Relaxed surfaces of Nb4TiS4 (P-1)

Miller indices refer to the conventional cell with roughly a = 7.0 Å, b = 6.7 Å, c = 7.0 Å, alpha = 76.1°, beta = 86.9°, gamma = 76.1°. A slab's termination, or an adsorbate's site, needn't be the most stable one. Unless it was free, the lattice is the bulk crystal's, which may come from another functional.

A (001) slab (16 Nb, 16 S and 4 Ti atoms), relaxed in RPBE:
36
Lattice="6.7531 0 0 1.6852 6.861 0 0 0 26.1915" pbc="T T F"
S 3.355 1.333 7.368
S 6.775 1.346 7.368
Ti 3.368 6.359 7.632
Nb 6.754 6.35 7.661
S 1.722 4.53 8.165
S 5.032 4.542 8.184
Nb 5.06 2.231 9.144
Nb 1.692 2.256 9.192
Nb 0.007 0.003 9.674
Nb 5.057 6.859 9.675
Nb 6.771 4.613 10.123
Nb 3.357 4.599 10.176
S 3.39 2.249 11.104
S 6.736 2.263 11.096
Nb 1.668 0.462 11.949
Ti 5.093 0.453 11.936
S 1.675 5.399 11.934
S 5.077 5.446 11.951
S 5.046 1.406 14.241
Nb 1.702 6.39 14.243
S 1.696 1.453 14.257
Ti 5.03 6.4 14.256
S 3.388 4.589 15.096
S 6.733 4.603 15.088
Nb 6.766 2.253 16.015
Nb 3.353 2.239 16.068
Nb 3.364 6.849 16.518
Nb 6.752 6.854 16.516
Nb 1.679 4.597 17
Nb 5.064 4.621 17.048
S 1.648 2.323 18.027
S 5.092 2.31 18.007
Nb 3.369 0.502 18.531
Ti 6.756 0.494 18.56
S 3.349 5.507 18.823
S 6.769 5.519 18.824

A (001) slab with H added as an adsorbate (1 H, 16 Nb, 16 S and 4 Ti atoms), relaxed in RPBE with the first 18 atoms held:
37
Lattice="6.7531 0 0 1.6852 6.861 0 0 0 26.1915" pbc="T T F"
S 3.355 1.333 6.118
S 6.775 1.346 6.118
Ti 3.368 6.359 6.382
Nb 6.754 6.35 6.411
S 1.722 4.53 6.915
S 5.032 4.542 6.934
Nb 5.06 2.231 7.894
Nb 1.692 2.256 7.942
Nb 0.007 0.003 8.424
Nb 5.057 6.859 8.425
Nb 3.357 4.599 8.926
Nb 6.771 4.613 8.873
S 6.736 2.263 9.846
S 3.39 2.249 9.854
Nb 1.668 0.462 10.699
Ti 5.093 0.453 10.686
S 1.675 5.399 10.684
S 5.077 5.446 10.701
S 1.7 1.441 13.006
S 5.036 1.394 12.984
Nb 1.703 6.385 13.006
Ti 5.029 6.394 13.02
S 3.377 4.578 13.847
S 6.734 4.587 13.829
Nb 3.361 2.225 14.814
Nb 6.752 2.226 14.764
Nb 3.363 6.835 15.267
Nb 6.748 6.84 15.267
Nb 1.664 4.564 15.763
Nb 5.075 4.571 15.774
S 1.655 2.273 16.747
S 5.084 2.262 16.745
Ti 6.76 0.467 17.318
Nb 3.355 0.488 17.42
S 3.354 5.469 17.534
S 6.757 5.491 17.541
H 3.369 1.329 19.042

A (001) slab with H added as an adsorbate (1 H, 16 Nb, 16 S and 4 Ti atoms), relaxed in RPBE with the first 18 atoms held:
37
Lattice="6.7531 0 0 1.6852 6.861 0 0 0 26.1915" pbc="T T F"
S 3.355 1.333 6.118
S 6.775 1.346 6.118
Ti 3.368 6.359 6.382
Nb 6.754 6.35 6.411
S 1.722 4.53 6.915
S 5.032 4.542 6.934
Nb 5.06 2.231 7.894
Nb 1.692 2.256 7.942
Nb 0.007 0.003 8.424
Nb 5.057 6.859 8.425
Nb 3.357 4.599 8.926
Nb 6.771 4.613 8.873
S 6.736 2.263 9.846
S 3.39 2.249 9.854
Nb 1.668 0.462 10.699
Ti 5.093 0.453 10.686
S 1.675 5.399 10.684
S 5.077 5.446 10.701
S 5.047 1.403 12.986
S 1.694 1.451 13
Nb 1.706 6.391 13.006
Ti 5.025 6.403 13.018
S 3.387 4.593 13.838
S 6.728 4.599 13.832
Nb 3.349 2.239 14.805
Nb 6.767 2.243 14.771
Nb 3.369 6.851 15.271
Nb 6.742 6.858 15.263
Nb 1.674 4.574 15.737
Nb 5.068 4.615 15.801
S 5.079 2.294 16.735
S 1.67 2.295 16.76
Nb 3.381 0.495 17.297
Ti 6.739 0.507 17.467
S 6.774 5.494 17.53
S 3.346 5.501 17.551
H 6.721 1.266 19.055

A (001) slab with H added as an adsorbate (1 H, 16 Nb, 16 S and 4 Ti atoms), relaxed in RPBE with the first 18 atoms held:
37
Lattice="6.7531 0 0 1.6852 6.861 0 0 0 26.1915" pbc="T T F"
S 3.355 1.333 6.118
S 6.775 1.346 6.118
Ti 3.368 6.359 6.382
Nb 6.754 6.35 6.411
S 1.722 4.53 6.915
S 5.032 4.542 6.934
Nb 5.06 2.231 7.894
Nb 1.692 2.256 7.942
Nb 0.007 0.003 8.424
Nb 5.057 6.859 8.425
Nb 3.357 4.599 8.926
Nb 6.771 4.613 8.873
S 6.736 2.263 9.846
S 3.39 2.249 9.854
Nb 1.668 0.462 10.699
Ti 5.093 0.453 10.686
S 1.675 5.399 10.684
S 5.077 5.446 10.701
S 1.703 1.448 13.003
S 5.04 1.374 12.995
Nb 1.742 6.38 13.021
Ti 4.996 6.384 13.03
S 3.383 4.57 13.802
S 6.737 4.574 13.839
Nb 3.347 2.229 14.822
Nb 6.771 2.226 14.784
Nb 1.664 0.003 15.279
Nb 6.746 6.81 15.27
Nb 1.712 4.563 15.747
Nb 5.03 4.627 15.773
S 5.081 2.359 16.674
S 1.682 2.209 16.82
Nb 3.607 0.491 17.428
Ti 6.501 0.491 17.464
S 6.77 5.292 17.495
S 3.349 5.641 17.584
H 5.024 0.762 18.813
